Relaxed surfaces of SnGe6 (R-3)

Miller indices refer to the conventional cell with roughly a = 10.8 Å, c = 10.0 Å. A slab's termination, or an adsorbate's site, needn't be the most stable one. Unless it was free, the lattice is the bulk crystal's, which may come from another functional.

A (10-11) slab (24 Ge and 4 Sn atoms), relaxed in r2SCAN+rVV10 with the first 10 atoms held:
28
Lattice="7.0806 0 0 -1.1838 6.9809 0 0 0 27.7561" pbc="T T F"
Ge 4.101 6.107 11.725
Ge 4.128 1.268 12.058
Ge 1.818 0.902 12.884
Ge 0.56 3.031 13.078
Ge 5.336 2.549 13.777
Sn 4.061 4.808 13.979
Ge 1.621 4.434 14.799
Ge 0.725 6.725 15.05
Sn 5.365 6.351 15.87
Ge 5.274 1.629 16.072
Sn 5.677 5.261 7.219
Ge 3.154 1.125 8.1
Ge 3.42 6.13 8.36
Sn 0.503 0.716 8.787
Ge 6.353 3.185 9.085
Ge 4.12 2.501 9.916
Ge 2.84 4.611 10.187
Ge 0.497 4.306 10.939
Ge -0.581 6.531 11.213
Ge 2.97 1.099 16.786
Ge 1.807 3.314 17.006
Ge 6.538 2.991 17.715
Ge 5.28 5.071 18.174
Ge 2.991 4.446 18.898
Ge 1.851 6.911 19.03
Ge 5.942 1.397 19.475
Ge -0.642 6.578 19.744
Ge 3.751 2.019 20.435

A (10-11) slab (48 Ge and 8 Sn atoms), relaxed in r2SCAN+rVV10 with the first 20 atoms held:
56
Lattice="7.0806 0 0 2.3676 13.9618 0 0 0 27.9575" pbc="T T F"
Ge 6.52 1.917 11.725
Ge 7.703 8.898 11.725
Ge 1.744 2.699 12.058
Ge 2.928 9.68 12.058
Ge 1.769 5.038 12.884
Ge 2.953 12.019 12.884
Ge 4.079 5.921 13.078
Ge 5.263 12.902 13.078
Ge 2.804 1.294 13.777
Ge 3.988 8.275 13.777
Sn 5.245 2.173 13.979
Sn 6.429 9.154 13.979
Ge 5.284 4.642 14.799
Ge 6.468 11.623 14.799
Ge 7.693 5.142 15.05
Ge 8.877 12.123 15.05
Sn 6.548 0.63 15.87
Sn 7.732 7.611 15.87
Ge 1.908 1.509 16.072
Ge 3.092 8.49 16.072
Sn 5.457 0.518 7.232
Ge 1.748 3.764 7.902
Ge 7.766 9.288 7.903
Ge 6.662 2.623 8.369
Sn 1.511 6.55 8.686
Ge 2.573 10.624 8.674
Sn 2.993 13.303 8.787
Ge 3.266 0.197 9.079
Ge 3.887 7.101 9.657
Ge 2.846 2.541 9.865
Ge 4.312 9.471 9.938
Ge 6.671 10.307 10.029
Ge 5.185 3.355 10.15
Ge 6.533 12.7 10.899
Ge 5.371 5.681 10.96
Ge 7.711 6.495 11.233
Ge 8.892 13.442 11.205
Ge 3.004 10.837 16.724
Ge 1.809 3.866 16.811
Ge 5.322 11.664 16.933
Ge 4.153 4.69 17.012
Ge 2.984 0.024 17.693
Ge 4.259 7.061 17.756
Ge 5.171 1.074 18.128
Ge 6.572 7.893 18.238
Ge 6.362 10.339 18.721
Ge 8.719 11.191 18.799
Ge 4.998 3.397 18.991
Ge 7.576 4.196 19.039
Ge 9.136 13.583 19.168
Ge 2.375 2.642 19.518
Ge 2.621 7.608 19.499
Ge 1.942 0.114 19.969
Ge 3.248 9.884 20.064
Ge 7.554 6.536 20.153
Sn 5.238 11.451 20.979

A (11-20) slab (24 Ge and 4 Sn atoms), relaxed in r2SCAN+rVV10 with the first 12 atoms held:
28
Lattice="7.0806 0 0 -2.3676 8.826 0 0 0 24.2912" pbc="T T F"
Ge 5.284 2.268 10.117
Ge 4.079 0.125 10.214
Ge -1.807 7.218 10.926
Ge 1.769 0.533 11.021
Ge 1.908 5.234 11.741
Ge 2.969 7.454 11.742
Sn 5.245 3.192 12.549
Sn -0.532 5.634 12.549
Ge 1.744 1.372 13.356
Ge 2.804 3.592 13.358
Ge 2.944 8.293 14.077
Ge 6.52 1.608 14.172
Sn 1.656 1.15 6.975
Sn 4.182 8.133 7.577
Ge 1.414 8.197 7.846
Ge 4.133 3.659 8.334
Ge 0.562 6 8.512
Ge 5.18 5.924 8.744
Ge 0.615 2.011 9.437
Ge 1.916 4.17 9.47
Ge 0.633 8.77 14.926
Ge -0.707 6.652 15.042
Ge 3.06 4.73 15.58
Ge 0.586 4.727 15.822
Ge 4.029 7.012 15.955
Ge -0.292 2.505 16.486
Ge 4.177 2.681 16.512
Ge 2.416 1.089 17.125

A (02-21) slab (36 Ge and 6 Sn atoms), relaxed in r2SCAN+rVV10 with the first 14 atoms held:
42
Lattice="9.1381 0 0 -2.7345 8.7193 0 0 0 26.4736" pbc="T T F"
Ge 6.461 2.968 11.382
Ge 6.347 7.76 11.488
Sn 2.845 4.622 12.022
Ge 5.467 0.8 12.068
Ge -1.036 6.469 12.631
Ge 1.826 2.353 12.786
Ge 4.49 8.111 13.059
Ge 7.276 4.264 13.334
Ge 3.696 1.099 13.779
Ge 3.748 5.972 14.054
Ge 0.008 3.011 14.327
Ge 0.136 7.614 14.482
Ge 5.505 4.564 15.045
Sn 8.128 0.742 15.091
Ge -1.22 8.563 7.047
Ge 2.234 5.159 7.242
Sn 8.103 0.474 7.913
Ge -1.541 6.47 8.3
Ge 3.434 7.346 8.388
Ge 3.22 3.349 8.574
Ge 0.108 4.673 8.661
Ge 2.66 0.956 9.035
Ge 5.488 6.44 9.578
Ge 8.271 2.538 9.689
Ge 1.862 8.421 10.017
Ge 4.734 4.217 10.235
Ge 0.922 1.233 10.808
Sn 0.785 6.142 10.806
Ge 1.922 6.335 15.581
Ge 4.484 2.4 15.687
Ge 0.937 4.201 16.343
Sn -1.651 8.019 16.373
Ge 6.253 1.218 16.921
Ge 6.209 5.622 17.132
Ge 2.69 2.73 17.38
Ge 2.681 7.636 17.565
Ge -0.603 5.137 18.119
Ge 0.344 7.67 18.42
Ge 6.831 3.209 18.469
Ge 1.482 0.837 18.625
Ge 4.705 6.834 18.874
Sn 4.343 4.189 18.95

A (3-1-21) slab (48 Ge and 8 Sn atoms), relaxed in r2SCAN+rVV10:
56
Lattice="7.0806 0 0 3.5291 14.3014 0 0 0 25.2178" pbc="T T F"
Ge 6.926 7.178 6.675
Ge 3.428 1.018 6.781
Ge 6.812 11.191 6.818
Ge 4.504 7.061 7.324
Ge 3.123 8.975 7.718
Ge 6.652 3.19 7.779
Ge 4.566 10.921 7.83
Sn 10.112 12.999 7.782
Ge 3.175 5.127 7.923
Sn 1.042 1.044 7.986
Ge 7.762 9.165 7.967
Ge 7.784 5.313 8.091
Ge 7.513 13.237 8.118
Ge 4.259 2.931 8.218
Sn 3.968 6.927 10.139
Ge 4.014 11.539 10.343
Ge 7.742 9.212 10.424
Ge 7.61 5.047 10.587
Ge 7.593 13.257 10.585
Ge 0.622 1.085 10.653
Ge 4.141 2.926 10.691
Sn 5.226 9.306 11.177
Ge 8.695 7.128 11.314
Ge 8.826 11.253 11.294
Ge 5.348 0.916 11.396
Ge 5.308 4.956 11.4
Ge 1.779 3.091 11.453
Ge 5.284 13.359 11.455
Ge 5.302 5.253 13.818
Ge 8.831 7.119 13.765
Ge 5.262 9.294 13.822
Ge 8.855 11.153 13.762
Ge 1.915 3.082 13.904
Ge 5.312 13.258 13.923
Sn 5.383 0.904 14.041
Ge 6.468 7.284 14.527
Ge 3 5.162 14.631
Ge 2.907 9.124 14.565
Ge 6.546 11.254 14.633
Ge 2.867 0.998 14.794
Ge 10.125 12.972 14.874
Sn 6.642 3.283 15.079
Ge 6.35 7.278 17
Ge 2.826 4.896 17.127
Ge 6.625 11.274 17.099
Sn 2.487 9.166 17.232
Ge 2.848 1.045 17.251
Ge 7.434 5.082 17.295
Ge 3.958 7.02 17.439
Sn 4.026 11.512 17.436
Ge 9.573 13.59 17.388
Ge 0.406 1.234 17.5
Ge 6.105 3.149 17.894
Ge 7.182 9.192 18.437
Ge 7.326 13.321 18.4
Ge 3.683 3.032 18.543

A (21-31) slab (48 Ge and 8 Sn atoms), relaxed in r2SCAN+rVV10 with the first 21 atoms held:
56
Lattice="7.0806 0 0 -3.5291 14.3014 0 0 0 27.634" pbc="T T F"
Ge 4.185 7.409 11.379
Sn 1.716 13.392 11.457
Ge 1.769 2.13 11.866
Ge -0.585 8.093 11.972
Sn 3.019 11.132 12.381
Ge 4.079 2.813 12.459
Ge 0.623 6.074 12.694
Ge -1.621 11.808 12.978
Ge 5.284 0.866 13.359
Ge 2.928 6.602 13.36
Ge 0.612 1.186 13.818
Ge -0.56 9.752 13.816
Ge 3.988 4.546 14.198
Ge 1.745 10.279 14.482
Ge -1.711 13.54 14.718
Sn -0.652 5.222 14.796
Ge 2.953 8.261 15.204
Ge 0.599 14.224 15.31
Sn 0.652 2.962 15.719
Ge -1.818 8.944 15.797
Ge 1.807 12.205 16.032
Ge 4.529 7.645 7.378
Ge 3.124 12.294 7.47
Ge 3.188 0.626 7.888
Ge 0.751 12.6 8.055
Sn -0.181 6.978 8.367
Ge 4.163 10.064 8.408
Sn 1.798 4.817 8.641
Ge 5.087 1.548 9.106
Ge -0.686 10.911 9.157
Ge 3.205 14.088 9.291
Ge 4.285 5.84 9.482
Ge 1.896 0.432 10.041
Ge 0.594 8.972 9.986
Ge 5.324 3.677 10.433
Ge 2.998 9.354 10.464
Ge -0.718 12.648 10.911
Ge 0.631 4.198 11.005
Ge 3.115 3.636 16.25
Ge -2.967 12.77 16.64
Ge -0.579 6.988 16.784
Ge 4.046 1.564 17.108
Ge 1.889 7.251 17.262
Ge -2.075 10.714 17.58
Ge 6.35 1.976 17.771
Ge 3.042 5.169 18.163
Sn 0.434 11.471 18.218
Ge 0.61 0.095 18.505
Ge 5.457 5.897 18.745
Sn 2.233 9.387 18.819
Ge -0.031 4.001 18.891
Ge 2.803 1.093 19.185
Ge 2.71 12.868 19.793
Ge 2.136 3.609 20.004
Ge 4.149 10.728 20.042
Ge 0.319 13.257 20.329

A (12-32) slab (48 Ge and 8 Sn atoms), relaxed in r2SCAN+rVV10:
56
Lattice="9.1381 0 0 1.8346 12.7985 0 0 0 24.6054" pbc="T T F"
Ge 2.045 3.79 7.037
Ge 4.341 7.055 7.039
Ge 3.412 11.913 6.977
Ge 7.49 1.075 7.416
Sn 2.011 8.25 7.714
Ge 5.645 11.028 7.848
Ge 9.09 4.6 7.989
Sn 1.653 1.456 8.334
Ge 7.6 12.382 8.494
Ge 7.18 3.198 8.635
Ge 3.47 5.214 8.593
Ge 5.371 8.712 8.707
Ge 9.154 6.892 8.761
Ge 2.131 10.671 8.773
Ge 5.298 4.123 9.941
Sn 3.693 0.456 10.025
Ge 7.301 7.94 10.005
Ge 9.25 11.377 10.075
Ge 8.976 2.204 10.155
Ge 1.843 5.969 10.29
Ge 3.687 9.53 10.342
Ge 0.966 4.011 11.493
Sn 6.315 6.015 11.469
Ge 8.221 9.638 11.519
Ge 8.15 0.395 11.608
Ge 4.71 2.329 11.559
Ge 4.562 11.397 11.647
Ge 2.649 7.8 11.75
Ge 2.82 3.18 12.855
Ge 9.897 8.651 13.046
Ge 6.457 10.585 12.997
Ge 2.741 12.382 12.958
Ge 6.386 1.342 13.086
Sn 8.292 4.965 13.136
Ge 4.503 6.969 13.113
Ge 1.782 1.45 14.263
Ge 3.626 5.011 14.315
Ge 5.631 8.776 14.45
Ge 7.192 12.402 14.53
Ge 7.306 3.04 14.601
Sn 1.776 10.524 14.58
Ge 9.309 6.857 14.665
Ge 3.338 0.309 15.833
Ge 5.453 4.088 15.844
Ge 9.236 2.268 15.898
Ge 1.999 5.766 16.012
Ge 7.427 7.782 15.97
Ge 8.841 11.397 16.112
Sn 3.815 9.524 16.272
Ge 5.517 6.38 16.616
Ge 10.796 12.751 16.758
Sn 3.458 2.73 16.892
Ge 7.117 9.905 17.19
Ge 1.128 3.925 17.566
Ge 3.424 7.19 17.568
Ge 3.892 11.866 17.629

A (01-12) slab (36 Ge and 6 Sn atoms), relaxed in r2SCAN+rVV10 with the first 14 atoms held:
42
Lattice="7.0806 0 0 0 10.8182 0 0 0 27.1194" pbc="T T F"
Ge 3.988 10.01 11.553
Ge 5.312 3.881 11.841
Ge 3.002 3.074 12.249
Ge 4.079 7.744 12.499
Ge 1.769 6.937 12.907
Ge 3.092 0.808 13.195
Sn 0.652 0 13.595
Ge 1.744 4.602 13.746
Ge 6.52 3.786 13.982
Ge 0.612 8.387 14.519
Ge 5.284 7.841 14.642
Ge 6.458 1.623 15.179
Ge 4.152 0.807 15.415
Sn 5.245 5.409 15.566
Ge 6.445 9.89 7.378
Ge 6.176 4.148 7.947
Ge 5.525 1.598 7.95
Ge 4.69 8.46 8.298
Sn 1.667 5.354 8.724
Ge 4.389 5.99 8.669
Ge 3.302 1.351 8.916
Ge 2.864 9.813 9.331
Ge 0.485 9.122 9.547
Ge 1.926 3.044 10.026
Ge 6.552 2.523 10.166
Ge 0.586 6.892 10.684
Ge 5.302 6.215 11
Sn 6.439 0.035 11.152
Ge 2.801 4.574 15.924
Ge 4.162 9.309 16.297
Ge 1.814 8.522 16.691
Ge 2.878 2.338 16.911
Ge 0.588 1.428 17.317
Ge 2.091 6.208 17.602
Sn 6.662 5.498 18.07
Ge 6.13 2.971 18.418
Ge 0.734 10.006 18.417
Ge 5.178 9.411 18.603
Ge 4.713 6.932 19.081
Ge 3.838 2.732 19.179
Ge 3.01 5.294 19.824
Sn 3.174 0.012 20.072

A (41-50) slab (60 Ge and 10 Sn atoms), relaxed in r2SCAN+rVV10:
70
Lattice="10.0055 0 0 3.3352 16.525 0 0 0 22.661" pbc="T T F"
Ge 7.686 4.787 6.415
Ge 2.031 2.322 6.554
Ge 11.165 6.549 6.838
Sn 5.055 9.09 6.813
Ge 8.571 0.172 6.994
Ge 8.233 11.69 7.097
Sn 2.253 8.868 7.492
Ge 0.953 0.387 7.656
Ge 4.216 2.579 7.673
Ge 5.608 4.586 7.689
Ge 8.808 6.605 7.683
Ge 5.875 11.472 7.718
Ge 11.209 14.525 7.938
Ge 8.895 13.888 8.007
Sn 8.493 3.825 8.898
Sn 1.453 3.393 9.011
Ge 2.16 6.02 9.112
Ge 7.848 1.2 9.163
Ge 12.281 12.747 9.15
Ge 7.696 15.533 9.248
Ge 8.753 10.526 9.282
Ge 11.227 10.514 9.268
Ge 4.714 12.958 9.254
Ge 5.27 15.382 9.279
Ge 5.365 1.24 9.359
Ge 4.613 5.984 9.415
Ge 7.978 8.167 9.414
Ge 5.516 8.272 9.368
Ge 11.31 7.004 11.22
Ge 1.206 0.055 11.339
Ge 8.755 0.261 11.284
Ge 7.829 4.788 11.268
Ge 2.087 9.372 11.276
Ge 4.555 9.464 11.299
Ge 5.464 11.748 11.322
Sn 11.403 14.226 11.281
Ge 2.115 2.34 11.362
Ge 4.584 2.432 11.385
Ge 5.365 4.799 11.441
Ge 8.847 7.016 11.393
Ge 7.921 11.543 11.377
Sn 8.608 14.103 11.38
Ge 8.698 3.637 13.247
Ge 2.057 5.819 13.246
Ge 1.154 3.532 13.293
Ge 11.311 10.564 13.302
Ge 5.449 1.289 13.393
Ge 7.923 1.277 13.379
Ge 12.315 12.796 13.413
Ge 4.735 12.947 13.382
Ge 5.291 15.371 13.407
Ge 4.51 5.783 13.549
Ge 8.828 10.604 13.499
Ge 7.73 15.581 13.511
Sn 5.217 8.411 13.65
Sn 8.182 7.979 13.763
Ge 8.802 13.803 14.723
Ge 11.116 14.441 14.654
Ge 0.796 0.332 14.943
Ge 7.868 5.198 14.978
Ge 11.068 7.218 14.972
Ge 2.454 9.225 14.988
Ge 5.717 11.417 15.005
Sn 4.417 2.935 15.169
Ge 8.443 0.114 15.564
Ge 8.105 11.631 15.667
Sn 1.616 2.714 15.848
Ge 5.511 5.255 15.823
Ge 4.639 9.482 16.107
Ge 8.99 7.016 16.246

A (0001) slab (48 Ge and 8 Sn atoms), relaxed in r2SCAN+rVV10:
56
Lattice="10.8182 0 0 5.4091 9.3688 0 0 0 25.3119" pbc="T T F"
Ge 8.341 0.509 6.656
Ge 1.679 1.89 6.656
Ge 6.207 6.969 6.656
Sn 0 0 7.595
Sn 5.409 3.123 7.784
Ge 9.357 4.466 7.806
Ge 13.09 5.87 7.806
Ge 10.007 8.401 7.806
Ge 11.711 3.848 8.024
Ge 8.295 6.671 8.024
Ge 12.448 8.218 8.024
Ge 3.618 1.238 8.098
Ge 7.937 2.514 8.098
Ge 4.673 5.617 8.098
Sn 0 0 10.423
Ge 11.637 3.894 10.53
Ge 8.372 6.712 10.53
Ge 12.445 8.131 10.53
Ge 3.905 1.296 10.615
Ge 7.743 2.733 10.615
Ge 4.579 5.339 10.615
Sn 10.818 6.246 11.276
Ge 6.226 0.931 11.392
Ge 3.102 3.511 11.392
Ge 6.899 4.926 11.392
Ge 10.015 2.273 11.454
Ge 14.661 7.537 11.454
Ge 7.779 8.928 11.454
Ge 6.212 0.85 13.858
Ge 10.001 2.192 13.92
Ge 3.039 3.564 13.858
Ge 6.976 4.955 13.858
Ge 14.737 7.565 13.92
Ge 7.716 8.98 13.92
Sn 10.818 6.246 14.036
Ge 8.484 0.39 14.697
Ge 1.505 1.827 14.697
Ge 6.239 7.153 14.697
Ge 9.191 4.361 14.782
Ge 13.264 5.78 14.782
Ge 9.999 8.598 14.782
Sn 5.409 3.123 14.889
Ge 8.29 0.609 17.214
Ge 1.791 1.884 17.214
Ge 6.145 6.875 17.214
Ge 9.188 4.274 17.288
Ge 13.341 5.821 17.288
Ge 9.925 8.644 17.288
Sn 0 0 17.528
Ge 11.629 4.09 17.506
Ge 8.546 6.622 17.506
Ge 12.28 8.026 17.506
Sn 5.409 3.123 17.717
Ge 3.73 1.233 18.656
Ge 7.886 2.614 18.656
Ge 4.612 5.522 18.656

A (10-10) slab (48 Ge and 8 Sn atoms), relaxed in r2SCAN+rVV10:
56
Lattice="10.0055 0 0 0 10.8182 0 0 0 26.7717" pbc="T T F"
Sn 9.9 0.152 7.267
Ge 4.693 6.201 7.545
Ge 8.797 3.491 7.944
Ge 7.925 9.242 7.993
Ge 5.547 8.51 8.211
Ge 5.345 1.686 8.515
Ge 2.381 6.186 8.564
Ge 1.006 4.147 8.9
Ge 7.827 1.206 8.967
Ge 1.859 10.182 9.26
Ge 4.389 10.343 9.276
Ge 8.837 7.86 9.843
Sn 8.173 5.291 10.022
Ge 1.283 7.887 9.967
Sn 5.26 5.385 10.077
Ge 4.591 2.895 10.59
Ge 2.102 3.026 10.802
Ge 1.089 0.796 11.112
Ge 8.659 0.764 11.21
Ge 5.444 9.224 11.386
Ge 7.929 9.248 11.662
Ge 4.553 7.011 12.032
Ge 2.087 6.95 12.136
Ge 8.832 4.655 12.521
Ge 1.302 4.622 12.554
Ge 5.51 2.462 12.838
Ge 7.972 2.385 12.917
Sn 4.717 0.022 13.342
Sn 1.953 10.796 13.429
Ge 1.161 8.356 13.934
Ge 8.704 8.433 13.855
Ge 5.369 6.196 14.217
Ge 7.844 6.163 14.25
Ge 4.583 3.868 14.635
Ge 2.118 3.807 14.74
Ge 8.747 1.57 15.11
Ge 1.226 1.595 15.386
Ge 8.017 10.054 15.562
Ge 5.581 10.022 15.66
Ge 4.568 7.792 15.97
Ge 2.079 7.923 16.182
Sn 1.411 5.433 16.694
Sn 8.503 5.527 16.75
Ge 5.388 2.931 16.805
Ge 7.838 2.959 16.929
Ge 2.282 0.476 17.496
Ge 4.811 0.637 17.511
Ge 8.849 9.612 17.804
Ge 5.664 6.671 17.871
Ge 4.29 4.633 18.208
Ge 1.325 9.132 18.257
Ge 1.123 2.308 18.561
Ge 8.75 1.576 18.779
Ge 7.879 7.327 18.828
Ge 1.977 4.617 19.227
Sn 6.775 10.667 19.504

A (3-2-12) slab (48 Ge and 8 Sn atoms), relaxed in r2SCAN+rVV10:
56
Lattice="9.1381 0 0 -1.8346 12.7985 0 0 0 25.5374" pbc="T T F"
Ge 8.458 3.043 7.145
Ge 0.769 5.231 7.214
Ge 4.993 9.719 7.719
Ge 0.46 1.049 8.031
Sn 2.964 4.082 7.994
Ge 7.08 11.417 8.14
Ge 4.747 0.163 8.538
Ge 6.116 7.706 8.574
Ge 2.739 1.588 8.849
Sn 5.458 5.136 9.04
Ge -0.166 10.252 9.137
Ge 7.379 3.261 9.354
Ge 0.869 6.129 9.616
Ge -0.849 7.987 9.702
Ge 2.003 11.09 9.932
Ge 3.754 9.273 10.028
Ge 6.167 1.285 10.256
Sn 6.319 12.348 10.58
Ge -0.053 4.231 10.889
Ge 2.75 7.162 10.936
Ge 1.886 2.667 10.987
Ge 4.595 5.617 11.5
Ge 5.379 10.133 11.664
Ge 7.248 8.552 11.926
Sn 1.03 0.513 12.24
Ge 1.033 11.452 12.22
Ge 3.704 3.518 12.417
Ge 5.469 1.761 12.573
Ge 6.403 6.465 12.964
Ge 8.168 4.708 13.12
Sn 1.705 7.713 13.297
Ge -0.133 9.573 13.317
Ge 2.79 12.473 13.611
Ge 4.659 10.892 13.873
Ge 7.278 2.609 14.037
Ge -0.015 1.064 14.601
Ge 2.788 3.995 14.648
Ge 0.849 5.559 14.55
Sn 3.719 8.677 14.958
Ge 5.706 6.941 15.281
Ge 6.284 11.752 15.509
Ge -1.103 9.935 15.605
Ge 3.584 0.239 15.835
Ge 1.865 2.098 15.921
Ge 4.494 4.966 16.183
Ge 1.066 10.772 16.4
Sn 6.415 3.091 16.498
Ge -0.004 6.639 16.688
Ge 5.756 0.52 16.963
Ge 7.126 8.063 16.999
Ge 2.958 9.608 17.398
Sn -0.23 4.145 17.544
Ge 2.274 7.178 17.506
Ge 5.045 11.306 17.819
Ge 1.965 2.995 18.323
Ge 3.414 5.183 18.392

A (11-23) slab (96 Ge and 16 Sn atoms), relaxed in r2SCAN+rVV10 with the first 38 atoms held:
112
Lattice="14.1611 0 0 -1.1838 16.8166 0 0 0 25.6573" pbc="T T F"
Ge 0.585 2.773 10.954
Ge 7.665 2.773 10.954
Sn 4.061 12.435 11.082
Sn 11.142 12.435 11.082
Ge 0.634 15.689 11.332
Ge 7.715 15.689 11.332
Ge 5.274 8.68 11.701
Ge 12.354 8.68 11.701
Ge 1.621 11.76 11.679
Ge 8.701 11.76 11.679
Ge 6.509 4.594 12.129
Ge 13.59 4.594 12.129
Ge 2.969 7.954 12.144
Ge 10.049 7.954 12.144
Ge 0.56 0.739 12.375
Ge 7.641 0.739 12.375
Ge 4.101 4.1 12.39
Ge 11.181 4.1 12.39
Ge 5.336 0.014 12.818
Ge 12.416 0.014 12.818
Ge 0.725 13.751 12.84
Ge 7.805 13.751 12.84
Ge 1.711 9.822 13.187
Ge 8.792 9.822 13.187
Sn 5.365 13.075 13.437
Sn 12.445 13.075 13.437
Ge 2.944 5.921 13.565
Ge 10.025 5.921 13.565
Ge -0.599 9.15 13.793
Ge 6.482 9.15 13.793
Sn 4.061 1.996 13.921
Sn 11.142 1.996 13.921
Ge 0.634 5.25 14.171
Ge 7.715 5.25 14.171
Ge 1.621 1.321 14.518
Ge 8.701 1.321 14.518
Ge 4.09 15.057 14.54
Ge 11.171 15.057 14.54
Ge 3.292 0.5 7.169
Ge 4.431 9.403 7.708
Sn 12.54 5.281 7.848
Ge 7.514 13.077 7.841
Ge 0.47 13.311 7.79
Ge 11.068 10.664 7.857
Ge 7.095 5.016 8.089
Ge 2.317 14.929 8.057
Sn 0.838 0.719 8.16
Sn 4.854 6.608 8.173
Sn 8.498 0.827 8.335
Ge 9.936 12.93 8.26
Ge 2.47 5.343 8.527
Ge 9.731 5.358 8.677
Ge 6.493 2.615 8.77
Ge 13.247 2.665 8.808
Ge 2.281 9.419 8.913
Ge 9.195 9.622 8.94
Ge 6.7 15.11 9.142
Ge -0.604 15.095 9.225
Ge 4.145 1.624 9.265
Ge 11.001 1.602 9.393
Ge 0.687 11.325 9.44
Ge 4.258 14.624 9.512
Ge 11.17 14.612 9.496
Ge 7.468 11.24 9.563
Ge 5.188 10.356 9.924
Ge 1.809 7.275 10.001
Ge 9.06 7.391 9.962
Ge 12.517 10.494 9.959
Ge 2.91 3.578 10.259
Ge 9.903 3.572 10.398
Sn 13.42 6.585 10.388
Sn 6.591 6.675 10.539
Ge 2.979 16.415 10.737
Ge 9.989 16.365 10.762
Ge 5.311 10.928 14.92
Ge 1.79 14.37 14.976
Ge 8.817 14.378 15.018
Ge 12.412 11.022 15.061
Ge 6.442 7.094 15.223
Ge 2.933 10.541 15.159
Ge 9.948 10.466 15.322
Ge -0.47 7.246 15.428
Ge 8.034 3.345 15.708
Ge 0.977 3.353 15.706
Ge 11.237 6.433 15.737
Ge 4.032 6.481 15.705
Ge 7.52 16.226 16.128
Ge 0.646 16.277 16.124
Sn 12.671 2.558 16.294
Sn 5.531 2.723 16.283
Ge 8.692 12.309 16.473
Ge 2.197 12.464 16.483
Sn 9.421 8.213 16.595
Ge 12.505 15.327 16.645
Ge 5.166 15.378 16.715
Ge 10.78 4.26 16.892
Ge 3.627 4.373 16.928
Sn 3.007 8.618 16.956
Ge 0.004 11.208 17.04
Ge 6.189 11.845 17.104
Ge 11.992 0.202 17.267
Ge 4.856 0.426 17.278
Ge 12.298 12.851 17.371
Ge 5.659 9.486 17.52
Ge 7.096 7.438 17.648
Ge 0.286 8.529 17.667
Ge 9.021 3.042 18.02
Ge 4.327 13.321 18.041
Ge 1.841 3.185 18.07
Ge 9.767 0.417 18.181
Ge 2.647 0.623 18.204
Ge 10.088 13.279 18.275

A (24-61) slab (72 Ge and 12 Sn atoms), relaxed in r2SCAN+rVV10 with the first 35 atoms held:
84
Lattice="9.1381 0 0 0.9346 21.2173 0 0 0 24.7523" pbc="T T F"
Ge 8.159 20.189 10.528
Ge 0.936 1.867 10.627
Sn 9.248 10.932 10.602
Ge 2.796 14.025 10.583
Ge 5.561 17.063 10.638
Ge 3.533 4.941 10.701
Ge 6.412 8.121 10.697
Ge 1.778 6.63 11.048
Ge 0.926 15.572 10.989
Ge 3.805 18.752 10.985
Ge 5.467 0.609 11.06
Ge 4.542 9.668 11.104
Sn 7.228 12.761 11.084
Ge 8.317 3.505 11.159
Ge 9.059 5.584 12.271
Sn 1.945 17.545 12.346
Ge 4.631 20.638 12.327
Ge 6.461 2.459 12.382
Ge 2.771 8.479 12.37
Ge 5.368 11.554 12.445
Ge 8.246 14.734 12.441
Ge 1.826 0.967 12.733
Ge 4.705 4.148 12.729
Ge 7.302 7.222 12.803
Ge 3.612 13.243 12.792
Ge 6.376 16.281 12.847
Sn 9.063 19.374 12.828
Ge 1.013 10.117 12.902
Ge 1.756 12.197 14.015
Sn 2.845 2.94 14.089
Ge 5.531 6.033 14.07
Ge 8.295 9.072 14.125
Ge 4.605 15.092 14.114
Ge 0.008 0.13 14.184
Ge 7.202 18.167 14.188
Sn 5.549 19.057 7.126
Ge 9.67 12.395 7.246
Ge 4.061 16.723 7.337
Ge 3.425 8.121 7.536
Ge 5.517 11.531 7.466
Ge 7.792 10.8 7.89
Ge 1.915 17.404 8.062
Ge 8.366 14.239 8.15
Ge 0.819 4.925 8.445
Ge 3.215 19.346 8.628
Ge 6.829 1.858 8.661
Sn 7.348 4.452 8.707
Ge 1.3 7.366 8.738
Ge 6.132 13.57 8.736
Ge 4.426 1.191 8.758
Ge 3.827 10.296 8.84
Ge 8.964 16.501 8.911
Ge 8.798 0.312 9.073
Sn 5.127 6.405 9.131
Ge 8.354 8.793 9.182
Ge 2.064 12.036 9.225
Ge 7.187 18.259 9.248
Ge 2.593 3.15 9.306
Ge 4.502 15.295 9.331
Ge 3.651 7.673 14.536
Ge 5.428 19.837 14.517
Ge 7.365 1.765 14.6
Sn 0.766 4.849 14.639
Ge 6.53 10.791 14.583
Ge 9.222 14.013 14.592
Ge 2.734 16.724 14.709
Ge 7.08 13.053 15.347
Sn 4.198 10.092 15.567
Ge 5.8 0.296 15.836
Ge 3.815 18.612 15.934
Ge 9.013 7.395 15.995
Ge 7.194 5.506 16.234
Ge 8.476 3.246 16.29
Ge 2.26 6.467 16.251
Ge 1.035 15.671 16.28
Ge 8.145 17.352 16.342
Ge 5.165 14.162 16.353
Ge 1.97 20.487 16.366
Ge 4.124 2.31 16.474
Ge 4.713 4.96 16.508
Ge 1.642 1.761 16.645
Sn 2.898 12.41 16.639
Ge 8.662 19.802 16.59
Sn 5.616 16.809 17.482
